Relaxed structures: CaInO2Cl

In CaInO2Cl, one In atom in 6 was replaced by Ti or Ga. All runs used one cell of 30 atoms, in which the atoms and the lattice relaxed.

CaInO2Cl (C2/m), relaxed in r2SCAN:
{"group": "C2/m", "cell": {"a": 11.108, "b": 3.97, "c": 8.467, "beta": 103.32}, "sites": [["Ca", "4i", 0.1173, 0, 0.2988], ["Cl", "4i", 0.1664, 0, 0.6341], ["In", "4i", 0.1338, 0.5, 0.9774], ["O", "4i", 0.0374, 0.5, 0.1805], ["O", "4i", 0.184, 0, 0.059]]}

CaInO2Cl (C2/m), relaxed in PBEsol:
{"group": "C2/m", "cell": {"a": 11.138, "b": 3.94, "c": 8.437, "beta": 103.75}, "sites": [["Ca", "4i", 0.1213, 0, 0.2998], ["Cl", "4i", 0.1685, 0, 0.6336], ["In", "4i", 0.133, 0.5, 0.9756], ["O", "4i", 0.0388, 0.5, 0.1823], ["O", "4i", 0.1854, 0, 0.0609]]}

CaInO2Cl (C2/m), relaxed in HISS:
{"group": "C2/m", "cell": {"a": 11.074, "b": 3.939, "c": 8.538, "beta": 103.94}, "sites": [["Ca", "4i", 0.12, 0, 0.2972], ["Cl", "4i", 0.1673, 0, 0.6302], ["In", "4i", 0.134, 0.5, 0.9805], ["O", "4i", 0.0367, 0.5, 0.1765], ["O", "4i", 0.1859, 0, 0.0586]]}

Ti substituting for In in CaInO2Cl (C2/m), 1 in 6, relaxed in r2SCAN:
30
Lattice="5.5416 -5.8921 0.0734 -5.5416 -5.8921 -0.0734 2.1758 0 -8.3198" pbc="T T T"
Ti 0.691 -5.892 -8.313
In 0.673 -9.833 -8.119
In 0.673 -1.951 -8.119
O -1.244 -5.892 -7.855
O 4.099 -7.844 -7.777
O 4.099 -3.94 -7.777
O 1.936 -5.892 -6.998
O 2.257 -9.872 -6.79
O 2.257 -1.912 -6.79
Ca -2.479 -5.892 -5.874
Ca 2.769 -7.849 -5.847
Ca 2.769 -3.935 -5.847
Cl -0.412 -7.9 -5.225
Cl 4.812 -5.892 -5.193
Cl -0.412 -3.885 -5.225
Cl -2.952 -5.892 -3.151
Cl 2.619 -7.896 -3.043
Cl 2.619 -3.888 -3.043
Ca -0.713 -7.906 -2.496
Ca -0.713 -3.878 -2.496
Ca 4.88 -5.892 -2.433
O -0.021 -9.823 -1.476
O -0.174 -5.892 -1.472
O -0.021 -1.962 -1.476
O -1.842 -7.762 -0.469
O 3.654 -5.892 -0.482
O -1.842 -4.022 -0.469
In 1.549 -5.892 -0.261
In 1.553 -9.826 -0.14
In 1.553 -1.958 -0.14

Ti substituting for In in CaInO2Cl (C2/m), 1 in 6, relaxed in PBEsol:
30
Lattice="5.5558 -5.849 0.0548 -5.5558 -5.849 -0.0548 2.2088 0 -8.2821" pbc="T T T"
Ti 0.73 -5.849 -8.266
In 0.709 -9.762 -8.064
In 0.709 -1.936 -8.064
O -1.202 -5.849 -7.795
O 4.147 -7.783 -7.736
O 4.147 -3.915 -7.736
O 1.958 -5.849 -6.948
O 2.301 -9.801 -6.747
O 2.301 -1.897 -6.747
Ca 2.834 -7.792 -5.817
Ca -2.426 -5.849 -5.828
Ca 2.834 -3.906 -5.817
Cl -0.418 -7.857 -5.186
Cl 4.827 -5.849 -5.178
Cl -0.418 -3.841 -5.186
Cl -2.922 -5.849 -3.13
Cl 2.653 -7.833 -3.043
Cl 2.653 -3.865 -3.043
Ca -0.756 -7.851 -2.487
Ca -0.756 -3.847 -2.487
Ca 4.868 -5.849 -2.446
O -0.028 -9.75 -1.484
O -0.195 -5.849 -1.47
O -0.028 -1.948 -1.484
O -1.852 -7.702 -0.464
O 3.66 -5.849 -0.511
O -1.852 -3.996 -0.464
In 1.554 -5.849 -0.294
In 1.551 -9.755 -0.155
In 1.551 -1.943 -0.155

Ga substituting for In in CaInO2Cl (C2/m), 1 in 6, relaxed in r2SCAN:
30
Lattice="5.4476 -5.9204 0.0998 -5.4476 -5.9204 -0.0998 2.098 0 -8.2347" pbc="T T T"
Ga 0.633 -5.92 -8.224
In 0.606 -9.878 -8.07
In 0.606 -1.962 -8.07
O -1.245 -5.92 -7.79
O 3.96 -7.906 -7.706
O 3.96 -3.935 -7.706
O 1.936 -5.92 -6.889
O 2.162 -9.937 -6.73
O 2.162 -1.903 -6.73
Ca 2.605 -7.874 -5.793
Ca -2.504 -5.92 -5.821
Ca 2.605 -3.966 -5.793
Cl -0.433 -7.949 -5.209
Cl 4.756 -5.92 -5.175
Cl -0.433 -3.892 -5.209
Cl -2.923 -5.92 -3.101
Cl 2.536 -7.923 -2.974
Cl 2.536 -3.918 -2.974
Ca -0.631 -7.923 -2.463
Ca -0.631 -3.917 -2.463
Ca 4.783 -5.92 -2.411
O -0.005 -9.901 -1.472
O -0.117 -5.92 -1.478
O -0.005 -1.94 -1.472
O -1.786 -7.833 -0.463
O -1.786 -4.008 -0.463
O 3.54 -5.92 -0.45
In 1.562 -9.904 -0.137
In 1.46 -5.92 -0.149
In 1.562 -1.937 -0.137

Ga substituting for In in CaInO2Cl (C2/m), 1 in 6, relaxed in PBEsol:
30
Lattice="5.452 -5.8882 0.0981 -5.452 -5.8882 -0.0981 2.1012 0 -8.1729" pbc="T T T"
Ga 0.635 -5.888 -8.156
In 0.61 -9.825 -7.99
In 0.61 -1.951 -7.99
O -1.246 -5.888 -7.721
O 3.969 -7.862 -7.628
O 3.969 -3.914 -7.628
O 1.944 -5.888 -6.822
O 2.173 -9.882 -6.66
O 2.173 -1.894 -6.66
Ca -2.481 -5.888 -5.768
Ca 2.619 -7.828 -5.737
Ca 2.619 -3.948 -5.737
Cl -0.431 -7.896 -5.175
Cl -0.431 -3.881 -5.175
Cl 4.735 -5.888 -5.138
Cl -2.904 -5.888 -3.073
Cl 2.554 -7.881 -2.95
Cl 2.554 -3.896 -2.95
Ca -0.653 -7.882 -2.459
Ca -0.653 -3.895 -2.459
Ca 4.766 -5.888 -2.402
O -0.013 -9.847 -1.479
O -0.118 -5.888 -1.487
O -0.013 -1.93 -1.479
O -1.793 -7.793 -0.473
O 3.539 -5.888 -0.459
O -1.793 -3.983 -0.473
In 1.558 -9.847 -0.153
In 1.458 -5.888 -0.162
In 1.558 -1.929 -0.153

Ga substituting for In in CaInO2Cl (C2/m), 1 in 6, relaxed in HISS:
30
Lattice="5.4268 -5.8786 0.071 -5.4268 -5.8786 -0.071 2.1345 0 -8.2879" pbc="T T T"
Ga 0.673 -5.879 -8.275
In 0.652 -9.808 -8.143
In 0.652 -1.95 -8.143
O 4.008 -7.848 -7.768
O -1.193 -5.879 -7.833
O 4.008 -3.909 -7.768
O 1.972 -5.879 -6.953
O 2.189 -9.865 -6.81
O 2.189 -1.892 -6.81
Ca -2.449 -5.879 -5.853
Ca 2.65 -7.823 -5.844
Ca 2.65 -3.934 -5.844
Cl -0.411 -7.889 -5.206
Cl 4.752 -5.879 -5.196
Cl -0.411 -3.868 -5.206
Cl -2.872 -5.879 -3.136
Cl 2.557 -7.871 -3.026
Cl 2.557 -3.886 -3.026
Ca -0.642 -7.861 -2.462
Ca -0.642 -3.896 -2.462
Ca 4.754 -5.879 -2.434
O 0.006 -9.829 -1.452
O 0.006 -1.928 -1.452
O -0.108 -5.879 -1.448
O -1.798 -7.779 -0.458
O 3.511 -5.879 -0.469
O -1.798 -3.978 -0.458
In 1.552 -9.831 -0.124
In 1.451 -5.879 -0.131
In 1.552 -1.926 -0.124
